Relaxed structures: amorphous Ta80Cu20

A learned potential made each cell by melting and quenching, and DFT then relaxed it at 0 K.

A cell of the glass, with its volume free (20 Cu and 80 Ta atoms), relaxed in r2SCAN:
100
Lattice="11.9785 0 0 0 11.9785 0 0 0 11.9785" pbc="T T T"
Ta 10.333 4.971 0.154
Cu 4.846 6.649 0.321
Cu 5.081 9.333 0.438
Ta 3.154 4.664 0.487
Ta 10.691 10.45 0.501
Ta 11.009 1.826 0.564
Cu 0.352 6.696 0.574
Ta 2.074 1.9 0.864
Ta 2.83 10.194 1.175
Ta 6.226 11.617 1.186
Ta 4.902 2.375 1.358
Ta 7.81 2.428 1.416
Ta 9.487 7.865 1.478
Ta 0.554 4.095 1.561
Cu 0.629 8.837 1.637
Ta 6.61 7.681 1.809
Cu 4.895 5.353 2.308
Cu 8.279 10.088 2.319
Ta 0.564 11.607 2.341
Ta 7.977 5.298 2.351
Cu 2.167 5.847 2.478
Ta 9.729 0.267 2.68
Ta 3.809 7.831 2.651
Ta 3.914 0.264 2.85
Ta 10.066 3.399 2.764
Ta 10.903 6.243 2.832
Ta 2.839 3.281 3.183
Ta 0.206 1.989 3.518
Cu 5.769 3.655 3.541
Ta 5.728 9.71 3.527
Ta 6.663 0.726 3.626
Ta 10.885 9.492 3.614
Ta 2.382 10.184 4.001
Ta 1.399 7.572 4.06
Ta 8.544 7.918 4.118
Cu 7.855 2.96 4.247
Ta 0.451 4.815 4.423
Ta 6.119 6.671 4.412
Ta 3.616 5.511 4.803
Ta 9.351 4.93 4.936
Ta 8.313 10.943 4.913
Ta 2.185 0.83 5.02
Cu 9.486 1.428 4.997
Ta 11.498 11.6 5.212
Ta 4.646 2.326 5.466
Ta 11.023 7.122 5.514
Ta 3.764 8.43 5.633
Cu 11.102 2.893 5.676
Ta 4.972 11.364 5.676
Ta 1.901 3.401 6.053
Ta 6.582 4.417 6.127
Ta 6.764 8.842 6.108
Ta 0.76 9.108 6.178
Ta 7.23 1.256 6.381
Ta 9.667 9.434 6.565
Ta 1.731 6.327 6.884
Ta 8.493 6.523 6.859
Ta 2.479 10.919 7.03
Cu 9.756 0.134 7.194
Ta 11.349 4.883 7.288
Ta 5.191 6.9 7.404
Ta 0.226 1.378 7.484
Ta 4.084 4.364 7.487
Ta 9.001 3.369 7.604
Cu 7.449 10.804 7.668
Ta 3.004 1.638 7.786
Cu 11.808 10.678 8.028
Ta 4.968 9.626 8.091
Ta 11.106 7.856 8.27
Ta 5.244 0.419 8.498
Ta 6.19 2.863 8.487
Cu 1.645 3.932 8.647
Ta 2.463 8.294 8.672
Ta 6.817 5.393 9.033
Ta 7.896 8.157 8.995
Ta 8.221 0.955 9.056
Ta 9.657 5.621 9.378
Cu 1.911 11.442 9.423
Ta 11.168 3.229 9.629
Ta 9.579 10.269 9.584
Ta 3.571 5.769 9.757
Ta 0.656 6.146 9.891
Ta 11.004 0.473 10.012
Cu 1.456 1.66 10.115
Ta 5.406 7.879 10.263
Ta 6.449 10.756 10.285
Ta 3.778 2.927 10.389
Ta 0.568 9.422 10.449
Cu 3.565 9.874 10.436
Ta 8.586 3.229 10.727
Ta 10.355 7.795 10.944
Ta 6.28 1.568 11.037
Cu 1.16 3.821 11.086
Ta 3.845 0.257 11.42
Ta 7.877 6.361 11.515
Ta 8.679 0.245 11.749
Ta 5.927 4.346 11.693
Ta 2.569 7.676 11.682
Cu 0.992 11.752 11.713
Ta 7.934 9.24 11.765

A cell of the glass, with its volume free (20 Cu and 80 Ta atoms), relaxed in r2SCAN:
100
Lattice="11.9935 0 0 0 11.9935 0 0 0 11.9935" pbc="T T T"
Ta 8.644 0.642 0.106
Ta 11.203 1.865 0.141
Ta 8.847 4.17 0.375
Cu 7.528 9.637 0.471
Ta 2.363 6.639 0.585
Ta 4.73 8.828 0.556
Ta 10.104 10.36 0.615
Ta 6.031 4.039 0.87
Ta 7.34 6.945 0.931
Ta 0.009 8.082 0.878
Ta 0.632 11.14 0.946
Ta 3.379 11.366 0.874
Cu 5.999 0.046 1.095
Ta 1.73 1.798 1.278
Ta 3.451 4.141 1.507
Ta 0.827 4.459 2.034
Ta 10.182 6.044 2.119
Cu 9.345 8.505 2.136
Ta 7.573 2.092 2.298
Ta 4.307 1.485 2.417
Ta 5.185 6.377 2.47
Ta 2.649 8.989 2.478
Ta 10.599 0.364 2.616
Ta 10.154 3.306 2.622
Cu 6.325 9.031 2.581
Ta 7.883 11.145 2.573
Cu 0.938 6.861 2.95
Ta 7.683 4.886 2.991
Ta 1.986 0.013 3.435
Ta 0.155 9.786 3.382
Ta 4.62 10.803 3.463
Cu 0.253 2.138 3.604
Ta 5.207 3.564 3.841
Cu 6.277 0.787 4.07
Ta 7.758 7.591 4.061
Ta 2.501 2.942 4.199
Ta 3.156 5.66 4.222
Ta 10.816 7.544 4.348
Ta 9.62 10.085 4.403
Ta 4.672 8.21 4.595
Ta 0.186 4.816 4.694
Ta 8.83 0.672 4.804
Ta 9.448 5.35 5.095
Cu 10.527 2.573 5.172
Ta 11.795 0.089 5.339
Ta 7.618 3.16 5.263
Ta 1.627 7.725 5.3
Ta 6.916 10.207 5.329
Ta 3.959 0.823 5.437
Ta 6.118 5.627 5.45
Cu 2.192 10.335 5.354
Ta 11.636 9.44 6.304
Cu 1.013 2.443 6.41
Ta 9.027 8.2 6.536
Ta 6.607 0.679 6.649
Ta 4.286 3.543 6.696
Ta 1.883 4.94 6.844
Ta 3.649 6.997 6.901
Ta 4.227 10.201 6.944
Ta 6.24 7.997 6.971
Ta 11.627 6.679 7.064
Ta 10.806 3.955 7.249
Ta 9.252 11.064 7.204
Cu 8.871 1.996 7.257
Cu 11.006 1.266 7.42
Ta 8.273 5.352 7.493
Ta 2.201 0.256 7.575
Ta 6.703 3.171 8.144
Cu 11.926 11.203 8.191
Ta 1.739 9.351 8.316
Ta 6.498 10.379 8.36
Ta 5.555 5.852 8.502
Ta 4.846 1.04 8.704
Cu 2.586 2.72 8.698
Cu 8.24 7.484 8.933
Ta 10.646 8.701 8.878
Cu 7.827 0.647 9.144
Cu 0.668 4.835 9.053
Cu 2.953 5.54 9.297
Ta 0.061 2.413 9.422
Ta 10.195 5.661 9.426
Ta 3.82 8.024 9.534
Ta 9.31 2.93 9.755
Ta 3.965 10.713 9.888
Ta 10.438 0.123 10.011
Ta 4.703 3.744 10.061
Ta 0.752 7.163 10.08
Ta 8.572 10.169 10.087
Ta 7.343 5.198 10.398
Ta 6.436 8.303 10.394
Ta 1.598 0.275 10.462
Cu 11.84 9.914 10.649
Cu 6.285 11.448 10.846
Ta 6.811 2.234 10.958
Ta 1.922 3.753 11.181
Ta 9.563 7.558 11.371
Ta 2.173 9.278 11.417
Ta 4.049 1.615 11.485
Ta 4.852 6.184 11.486
Ta 11.479 4.966 11.723

A cell of the glass, with its volume free (20 Cu and 80 Ta atoms), relaxed in r2SCAN:
100
Lattice="11.9839 0 0 0 11.9839 0 0 0 11.9839" pbc="T T T"
Ta 10.891 0.597 0.131
Ta 6.711 10.67 0.076
Ta 3.285 2.461 0.322
Ta 5.008 7.237 0.261
Ta 2.177 5.842 0.4
Ta 9.662 3.41 0.451
Ta 7.79 8.149 0.841
Cu 9.601 6.219 0.888
Ta 0.063 10.232 1.004
Ta 7.146 5.221 1.062
Ta 4.181 11.837 1.067
Ta 6.083 2.512 1.324
Ta 11.717 5.177 1.692
Ta 8.932 11.019 1.763
Ta 1.532 0.744 1.872
Cu 5.104 9.447 1.881
Cu 1.782 3.43 1.998
Ta 4.391 4.732 2.129
Ta 0.759 7.749 2.267
Cu 6.587 0.095 2.408
Ta 8.743 1.682 2.521
Ta 3.394 7.407 2.476
Ta 10.145 8.731 2.525
Ta 11.444 2.458 2.673
Ta 2.4 10.077 2.762
Cu 11.041 11.824 2.838
Ta 5.974 7.055 2.896
Ta 3.998 2.044 3.128
Ta 9.497 4.303 3.12
Ta 8.554 6.796 3.372
Ta 1.838 5.219 3.656
Ta 7.325 9.442 3.676
Ta 4.544 11.377 3.779
Ta 6.663 4.362 3.889
Cu 1.592 2.587 4.346
Cu 1.837 0.158 4.45
Ta 11.877 9.863 4.471
Ta 11.39 6.596 4.615
Ta 4.664 8.862 4.728
Ta 8.957 11.378 4.69
Ta 6.417 1.575 4.794
Ta 1.988 7.858 4.754
Ta 4.31 5.971 5.06
Ta 11.398 0.858 5.161
Ta 8.979 2.551 5.196
Ta 4.057 3.434 5.448
Ta 11.455 3.748 5.629
Ta 8.927 5.391 5.692
Ta 6.769 7.253 5.691
Cu 3.805 0.873 5.777
Ta 9.582 8.296 5.791
Ta 2.643 10.294 6.093
Ta 5.822 11.196 6.18
Ta 1.453 5.484 6.47
Ta 6.681 4.024 6.646
Ta 1.871 2.16 6.921
Ta 0.367 8.391 6.952
Ta 8.263 0.785 7.087
Ta 10.708 10.797 7.059
Ta 3.192 7.43 7.224
Ta 7.958 9.792 7.252
Cu 10.946 1.604 7.575
Cu 9.36 3.601 7.645
Ta 5.253 1.924 7.733
Ta 10.808 6.008 7.652
Cu 1.058 11.696 7.753
Cu 5.53 6.324 7.947
Ta 5.077 9.19 7.905
Ta 3.597 4.474 8.031
Ta 8.059 6.788 8.105
Ta 3.719 11.78 8.379
Ta 0.392 3.753 8.524
Ta 10.149 8.556 8.84
Ta 2.327 9.466 8.985
Ta 6.529 11.429 9.049
Cu 6.238 4.203 9.101
Cu 7.563 2.058 9.19
Ta 1.115 6.833 9.276
Ta 9.386 11.602 9.405
Ta 2.672 2.174 9.547
Cu 0.188 0.972 9.62
Cu 8.691 4.728 9.771
Ta 3.913 7.075 9.911
Ta 10.125 2.485 9.985
Ta 7.066 8.72 9.957
Ta 11.925 10.258 10.037
Cu 2.193 4.591 10.268
Cu 6.697 6.169 10.506
Ta 5.119 1.141 10.69
Ta 11.191 5.193 10.675
Cu 9.067 7.007 10.672
Ta 4.503 10.048 10.675
Cu 7.211 3.416 11.141
Ta 4.745 4.455 11.22
Ta 2.085 11.782 11.193
Ta 9.501 9.812 11.415
Ta 8.099 0.997 11.693
Ta 0.502 2.871 11.717
Ta 11.608 7.729 11.663
Ta 2.294 8.737 11.837

A cell of the glass, with its volume free (20 Cu and 80 Ta atoms), relaxed in r2SCAN:
100
Lattice="11.9915 0 0 0 11.9915 0 0 0 11.9915" pbc="T T T"
Ta 2.549 3.785 0.008
Ta 8.522 5.975 0.068
Ta 6.895 1.026 0.286
Cu 3.761 7.292 0.343
Ta 11.1 7.306 0.326
Ta 11.058 4.26 0.369
Ta 3.231 1.174 0.584
Cu 5.758 5.851 0.893
Ta 5.394 3.297 1.095
Ta 0.977 9.187 1.118
Ta 10.079 1.346 1.223
Ta 3.665 9.95 1.178
Ta 9.063 8.711 1.307
Cu 0.518 0.096 1.376
Cu 0.804 5.787 1.595
Ta 6.362 9.722 1.739
Ta 8.082 3.821 1.932
Ta 0.957 2.731 2.084
Ta 3.415 5.377 2.149
Ta 8.331 11.505 2.109
Cu 7.345 6.963 2.241
Ta 5.025 0.159 2.316
Cu 4.8 7.688 2.336
Ta 9.799 5.812 2.649
Cu 2.312 7.598 2.853
Cu 10.442 3.289 2.982
Ta 10.932 10.723 3.019
Ta 2.288 0.166 3.209
Ta 3.664 2.797 3.165
Ta 11.497 7.856 3.176
Ta 6.619 2.006 3.522
Cu 11.76 1.139 3.617
Ta 5.916 4.973 3.665
Cu 1.316 9.656 3.776
Ta 0.786 4.961 3.911
Cu 6.343 8.275 3.984
Ta 8.849 9.005 4.048
Ta 4.017 9.833 4.042
Ta 9.245 0.767 4.414
Ta 6.636 11.013 4.393
Cu 7.975 6.52 4.599
Cu 4.284 7.174 4.65
Ta 4.368 0.693 5.121
Ta 8.375 3.565 5.141
Ta 3.219 4.936 5.085
Ta 1.884 2.369 5.317
Ta 10.555 6.23 5.331
Ta 11.123 3.001 5.393
Ta 1.293 7.396 5.39
Ta 11.012 9.309 5.691
Ta 2.085 11.016 5.787
Ta 5.324 3.316 5.921
Ta 11.669 0.104 6.076
Ta 7.013 1.112 6.252
Ta 6.275 8.226 6.483
Ta 8.37 10.574 6.469
Ta 3.384 8.723 6.597
Ta 7.238 5.36 6.749
Ta 0.819 4.894 6.752
Ta 5.324 10.769 7.173
Ta 9.659 1.302 7.346
Ta 4.466 6.092 7.296
Ta 8.872 7.697 7.259
Cu 2.352 0.898 7.391
Ta 10.058 4.503 7.498
Cu 0.833 9.474 7.49
Ta 11.422 7.328 7.77
Ta 0.279 2.333 7.946
Ta 3.062 3.664 7.985
Ta 4.809 1.341 8.063
Ta 7.676 2.885 8.334
Cu 5.558 4.165 8.623
Ta 2.076 7.011 8.553
Ta 9.935 10.297 8.714
Ta 2.834 10.564 8.759
Ta 7.173 9.444 8.923
Ta 4.595 8.398 9.044
Ta 7.293 0.248 9.057
Ta 6.704 6.658 9.124
Ta 0.237 11.726 9.069
Cu 8.514 5.074 9.485
Cu 10.436 3.226 9.643
Ta 0.965 4.321 9.658
Ta 2.574 1.478 9.902
Ta 10.849 5.913 10.027
Ta 0.274 8.9 10.072
Ta 9.734 0.815 10.285
Ta 4.055 5.581 10.329
Ta 9.197 8.142 10.362
Ta 5.185 2.279 10.538
Ta 5.002 11.151 10.656
Cu 2.866 8.823 10.841
Cu 6.472 4.664 10.903
Ta 1.548 6.504 11.23
Ta 0.225 1.767 11.333
Ta 7.99 10.589 11.318
Ta 1.797 11.137 11.307
Ta 8.543 3.075 11.363
Ta 6.277 8.148 11.48
Ta 10.817 10.631 11.803

A cell of the glass, with its volume free (20 Cu and 80 Ta atoms), relaxed in r2SCAN:
100
Lattice="11.9852 0 0 0 11.9852 0 0 0 11.9852" pbc="T T T"
Ta 11.471 0.874 0.004
Ta 8.729 1.219 0.072
Ta 1.6 8.013 0.382
Ta 6.595 10.499 0.472
Cu 6.28 1.219 0.554
Ta 3.481 10.064 0.605
Ta 2.162 0.61 0.871
Ta 4.088 2.806 0.928
Ta 9.184 5.883 1.111
Ta 10.611 8.217 1.131
Ta 0.28 10.439 1.109
Ta 1.016 3.128 1.15
Ta 7.517 3.471 1.192
Ta 5.376 5.274 1.284
Cu 6.191 7.519 1.885
Ta 0.115 5.616 2.036
Ta 9.778 11.491 2.107
Ta 4.707 0.19 2.205
Ta 10.136 2.608 2.207
Ta 8.197 9.064 2.159
Ta 3.354 7.302 2.396
Ta 7.528 0.835 2.787
Ta 2.902 4.577 2.805
Ta 5.128 9.463 3.014
Ta 2.333 10.728 2.988
Ta 0.198 0.808 3.069
Cu 7.409 5.704 3.052
Ta 0.713 8.05 3.126
Ta 5.208 2.883 3.539
Cu 9.802 5.018 3.453
Ta 2.679 1.798 3.635
Ta 11.324 10.166 3.924
Ta 0.403 3.714 4.002
Ta 9.746 7.595 3.977
Ta 7.899 3.363 4.11
Cu 7.071 7.819 4.201
Ta 4.931 6.059 4.352
Cu 1.981 6.246 4.642
Ta 7.664 10.481 4.626
Ta 9.743 1.068 4.704
Cu 11.546 6.044 4.779
Ta 4.544 11.414 4.867
Ta 2.654 8.953 4.981
Ta 6.759 1.038 5.418
Ta 1.732 11.624 5.517
Ta 3.082 4.084 5.744
Ta 10.181 3.988 5.805
Ta 7.701 5.782 5.804
Ta 5.225 8.603 5.801
Cu 9.822 9.454 5.899
Ta 0.142 8.179 6.039
Ta 0.804 2.14 6.084
Ta 5.848 3.616 6.086
Ta 3.896 1.459 6.565
Ta 11.245 11.509 6.59
Cu 8.328 2.515 6.762
Ta 7.731 8.465 6.816
Ta 0.644 4.98 6.96
Ta 2.809 7.228 7.015
Ta 9.994 6.65 7.072
Cu 5.177 5.883 7.197
Ta 8.62 11.559 7.285
Cu 10.488 1.857 7.381
Ta 6.049 10.857 7.403
Ta 3.522 10.298 7.589
Cu 1.825 0.554 8.047
Cu 6.417 1.627 7.987
Cu 2.186 3.078 8.081
Ta 0.947 9.887 8.069
Cu 10.307 9.144 8.244
Ta 7.195 4.225 8.324
Cu 4.544 3.401 8.427
Ta 5.311 8.006 8.62
Ta 0.283 7.062 8.702
Ta 10.308 4.484 8.788
Cu 7.63 6.699 8.768
Cu 4.308 0.692 9.057
Ta 2.972 5.554 9.069
Ta 8.937 2.112 9.448
Ta 7.845 9.528 9.41
Ta 0.072 1.976 9.453
Ta 10.492 11.661 9.466
Cu 0.829 4.37 9.782
Ta 2.662 8.424 9.771
Ta 7.04 0.111 10.027
Ta 4.947 10.221 10.149
Ta 5.383 5.394 10.303
Ta 9.744 7.235 10.315
Ta 1.993 11.286 10.325
Ta 5.956 2.704 10.508
Ta 2.658 2.447 10.571
Ta 11.768 9.28 10.568
Ta 8.094 4.767 10.757
Cu 4.387 0.412 11.444
Ta 11.932 6.123 11.371
Ta 7.346 7.655 11.46
Ta 10.581 3.685 11.558
Ta 9.3 10.277 11.613
Ta 4.599 7.663 11.725
Ta 2.722 5.297 11.962

A cell of the glass, with its volume free (20 Cu and 80 Ta atoms), relaxed in r2SCAN:
100
Lattice="11.9799 0 0 0 11.9799 0 0 0 11.9799" pbc="T T T"
Ta 4.182 7.389 0.198
Ta 3.302 10.144 0.185
Ta 8.462 3.02 0.321
Ta 5.785 11.822 0.426
Cu 1.078 2.186 0.545
Ta 8.584 0.233 0.676
Ta 11.85 6.087 0.821
Ta 6.847 7.31 0.884
Ta 4.508 4.717 0.971
Ta 5.936 2.38 1.252
Ta 10.619 10.423 1.402
Ta 1.372 11.77 1.526
Ta 9.577 7.396 1.929
Ta 2.932 2.904 2.127
Ta 2.339 5.976 2.127
Ta 0.793 8.751 2.07
Ta 7.933 9.792 2.112
Ta 10.914 1.435 2.206
Cu 0.429 3.86 2.276
Ta 5.207 9.683 2.328
Ta 9.929 4.507 2.377
Ta 7.191 4.9 2.378
Ta 4.082 0.547 2.722
Cu 3.196 8.303 2.688
Cu 6.751 0.219 2.821
Cu 5.019 6.751 2.805
Ta 8.353 2.22 2.995
Cu 7.245 7.521 3.487
Cu 4.2 4.656 3.617
Ta 11.931 6.329 3.79
Cu 5.845 2.805 3.866
Ta 11.969 11.047 3.881
Ta 9.149 11.52 3.946
Ta 1.292 1.461 3.981
Ta 10.434 8.855 3.981
Ta 2.793 10.426 4.009
Ta 1.794 4.363 4.477
Ta 9.187 6.19 4.596
Cu 3.561 2.6 4.746
Ta 11.05 3.578 4.827
Ta 5.838 11.032 4.893
Ta 2.916 7.03 5.029
Ta 5.35 8.445 4.969
Ta 5.803 5.562 5.219
Cu 7.351 1.254 5.255
Ta 8.029 3.839 5.281
Ta 8.123 9.22 5.477
Cu 3.761 0.449 5.615
Ta 0.931 8.847 5.697
Ta 10.702 1.105 5.788
Ta 1.342 11.623 6.294
Ta 10.696 10.417 6.489
Ta 5.282 2.66 6.59
Ta 0.405 5.523 6.582
Ta 1.364 2.556 6.743
Ta 10.495 7.625 6.699
Cu 8.157 11.466 6.672
Ta 3.412 4.779 6.844
Ta 7.611 6.905 6.921
Ta 3.642 9.851 6.867
Ta 9.618 4.927 7.287
Ta 4.816 7.124 7.347
Ta 5.854 0.293 7.531
Ta 8.198 2.19 7.666
Ta 6.199 9.567 7.854
Ta 1.958 7.381 8.002
Ta 6.344 4.668 8.107
Ta 3.074 0.878 8.241
Cu 9.691 0.146 8.331
Ta 10.981 2.885 8.436
Ta 8.758 9.337 8.486
Ta 0.122 0.313 8.612
Cu 1.648 4.689 8.732
Ta 1.811 10.179 9.031
Ta 11.493 8.637 9.094
Ta 3.949 3.263 9.179
Cu 9.285 6.914 9.213
Ta 3.988 8.6 9.58
Ta 8.636 4.182 9.722
Ta 11.511 5.741 9.733
Ta 3.894 5.863 9.737
Ta 6.673 7.138 9.752
Ta 4.547 11.341 9.825
Ta 7.602 11.572 9.757
Ta 1.269 2.497 9.942
Ta 6.297 1.965 10.052
Cu 9.184 1.653 10.182
Cu 10.255 10.664 10.362
Cu 1.883 0.095 10.814
Ta 1.644 7.619 11.013
Ta 6.325 4.702 11.151
Ta 6.093 9.506 11.208
Ta 11.253 0.735 11.389
Ta 8.72 8.897 11.381
Cu 0.539 10.131 11.438
Ta 3.697 1.751 11.648
Ta 11.057 3.625 11.593
Ta 1.93 4.665 11.629
Cu 11.093 8.206 11.708
Ta 9.077 5.87 11.76
